Relaxed point defects in NaLi2Sb (Fm-3m)

Each is one defect in a periodic cell, named by the atoms that it adds and removes. Nearby atoms may have rearranged, and its site needn't be the most stable one. Unless it was free, the lattice is the bulk crystal's, which may come from another functional.

One interstitial H atom (HLi24Na12Sb12, charge +1), relaxed in r2SCAN:
49
Lattice="0 6.8092 -6.8092 0 -6.8092 -6.8092 -10.2138 0 -3.4046" pbc="T T T"
Na -6.802 -0.055 -13.618
Sb -3.397 0 -13.621
Sb -10.151 0.057 -13.614
Li -8.499 -1.701 -11.912
Li -5.09 -1.705 -11.919
Li -1.687 -1.723 -11.924
Li -5.073 1.636 -11.875
Li -1.689 1.715 -11.94
Li -8.582 1.619 -11.752
Na -6.806 -3.405 -10.262
Sb -10.199 -3.407 -10.221
Sb -3.391 -3.407 -10.212
Sb -6.804 -0.024 -10.201
Na -3.323 0.032 -10.248
Na -6.804 3.398 -10.167
Sb -3.416 3.386 -10.223
Na -0.038 3.393 -10.217
Li -8.557 -5.179 -8.679
Li -5.083 -5.17 -8.557
Li -4.999 -1.621 -8.644
Li -1.668 -5.096 -8.516
Li -8.564 -1.692 -8.543
Li -1.691 -1.717 -8.509
Li -8.505 1.682 -8.501
Li -5.107 1.688 -8.512
Li -1.677 1.708 -8.512
Li -8.513 5.105 -8.515
Li -5.081 5.096 -8.51
Li -1.727 5.078 -8.514
Sb -6.851 -3.462 -6.803
Na -3.381 -3.425 -6.813
H -5.559 -2.184 -6.81
Sb -10.212 -0.029 -6.809
Na -6.804 0.026 -6.808
Sb -3.398 -0.027 -6.816
Na -0.051 -0.036 -6.762
Na -10.17 3.402 -6.815
Sb -6.799 3.396 -6.81
Na -3.41 3.386 -6.809
Sb -0.004 3.384 -6.809
Na -0.052 6.773 -6.838
Li -8.552 -1.693 -5.075
Li -1.705 -1.732 -5.098
Li -8.52 1.687 -5.117
Li -5.091 1.694 -5.112
Li -1.695 1.71 -5.082
Li -5.027 -1.637 -4.984
Sb -6.803 -0.022 -3.421
Na -3.341 0.021 -3.378

One interstitial H atom (HLi24Na12Sb12, charge -1), loosely relaxed in r2SCAN:
49
Lattice="0 6.8092 -6.8092 0 -6.8092 -6.8092 -10.2138 0 -3.4046" pbc="T T T"
Na -10.204 0.106 -16.87
Sb -3.383 0.015 -13.578
Na -6.813 0.115 -13.624
Na -10.111 3.386 -13.595
Li -8.596 -1.6 -11.989
Li -5.027 -1.612 -11.98
Li -1.703 -1.703 -11.891
Li -8.537 1.685 -11.778
Li -5.063 1.687 -11.787
Li -1.761 1.714 -11.838
Na -6.832 -3.436 -10.986
Sb -3.392 -3.423 -10.239
Sb -6.805 -0.051 -10.219
Sb -0.018 -0.007 -10.187
Na -10.203 -0.115 -10.065
Na -3.422 -0.113 -10.068
Na -6.808 3.398 -10.103
Sb -3.344 3.396 -10.126
H -6.811 -3.423 -9.086
Li -8.131 -4.741 -8.7
Li -5.491 -4.743 -8.709
Li -8.136 -2.109 -8.706
Li -5.489 -2.122 -8.731
Li -1.688 -5.109 -8.472
Li -1.699 -1.736 -8.466
Li -8.504 1.63 -8.502
Li -5.086 1.648 -8.495
Li -1.639 1.667 -8.454
Li -8.538 5.13 -8.496
Li -5.076 5.133 -8.495
Li -1.651 5.104 -8.447
Sb -6.802 3.384 -6.981
Na -3.516 -3.408 -6.807
Sb -0.024 -3.427 -6.835
Na -6.772 -0.154 -6.83
Sb -3.381 -0.041 -6.772
Na -3.363 3.379 -6.806
Sb -0.028 3.364 -6.727
Sb -6.804 -3.412 -6.356
Li -8.602 1.553 -5.175
Li -4.998 1.572 -5.172
Li -1.722 1.656 -5.07
Li -8.531 -1.702 -4.974
Li -5.084 -1.718 -4.96
Li -1.728 -1.744 -5.035
Sb -6.806 0.016 -3.4
Sb -0.012 -0.038 -3.361
Na -0.012 3.375 -3.411
Na -3.415 0.058 -3.266

One interstitial H atom (HLi46Na23Sb23, atomic moments summing to 0.4 μB), relaxed in r2SCAN:
93
Lattice="-6.8092 10.2138 -3.4046 -10.2138 -6.8092 3.4046 6.8092 3.4046 10.2138" pbc="T T T"
Li -8.516 8.5 -1.706
Li -5.116 8.496 -1.715
Sb -13.622 3.392 -0.015
Na -10.212 3.403 0
Sb -6.81 3.4 0.001
Na -3.409 3.406 -0.008
Sb -10.232 6.813 0.022
Na -6.815 6.805 -0.001
Sb -3.407 6.806 -0.005
Li -11.916 -1.701 1.698
Li -8.497 -1.697 1.71
Li -5.102 -1.703 1.703
Li -11.916 1.695 1.699
Li -8.513 1.701 1.709
Li -5.106 1.704 1.703
Li -1.702 1.702 1.684
Li -11.942 5.066 1.694
Li -8.526 5.118 1.715
Li -5.115 5.106 1.699
Li -1.707 5.106 1.696
Li -8.503 8.522 1.708
Li -5.118 8.499 1.706
Sb -10.219 -3.406 3.39
Na -6.813 -3.407 3.416
Na -10.212 0.002 3.408
Sb -6.794 -0.015 3.427
Na -3.374 0.028 3.392
Sb -0.02 -0.029 3.39
Na -13.641 3.366 3.399
Sb -10.222 3.403 3.403
Na -6.818 3.404 3.407
Sb -3.404 3.409 3.388
Na -0.023 3.388 3.394
Sb -6.815 6.808 3.406
Na -3.411 6.803 3.402
Na -10.28 6.857 3.401
Sb -3.405 10.199 3.407
Li -8.564 -5.168 5.067
Li -8.545 -1.724 5.105
Li -5.035 -1.635 5.069
Li 1.648 1.647 5.136
Li -11.918 1.694 5.106
Li -8.495 1.686 5.12
Li -5.09 1.718 5.111
Li -1.671 1.732 5.106
Li -11.936 5.064 5.108
Li -8.529 5.116 5.091
Li -5.11 5.101 5.104
Li -1.702 5.108 5.102
Li 1.675 5.089 5.108
Li -5.111 8.505 5.109
Li -1.701 8.503 5.104
Li -1.708 11.908 5.098
Sb -6.95 -3.546 6.808
H -5.274 -1.888 6.796
Na -6.75 -0.065 6.807
Sb -10.21 -0.009 6.806
Na -0.004 -0.002 6.824
Sb -3.297 0.101 6.809
Na -10.208 3.393 6.804
Sb -6.81 3.4 6.806
Na -3.388 3.416 6.807
Sb 0.025 3.434 6.815
Na 3.403 3.396 6.795
Sb -10.23 6.813 6.786
Na -6.813 6.801 6.807
Sb -3.406 6.806 6.807
Na -0.002 6.807 6.802
Na -3.406 10.206 6.806
Sb -0.003 10.205 6.802
Na -0.015 13.601 6.788
Li -1.69 -1.693 8.507
Li -5.039 -1.641 8.547
Li -8.497 1.683 8.494
Li -5.083 1.714 8.503
Li -1.666 1.742 8.518
Li 1.707 1.702 8.513
Li -8.512 5.097 8.5
Li -5.107 5.101 8.507
Li -1.697 5.109 8.513
Li 1.708 5.108 8.505
Li -5.11 8.508 8.511
Li -1.708 8.509 8.513
Li 1.703 8.506 8.504
Sb -6.794 -0.013 10.189
Na -3.366 0.031 10.221
Sb 0.008 -0.001 10.226
Na -6.807 3.395 10.202
Sb -3.399 3.413 10.228
Na 0.01 3.41 10.217
Sb 3.407 3.403 10.211
Li -5.104 -1.7 11.908
Li -1.702 -1.705 11.912
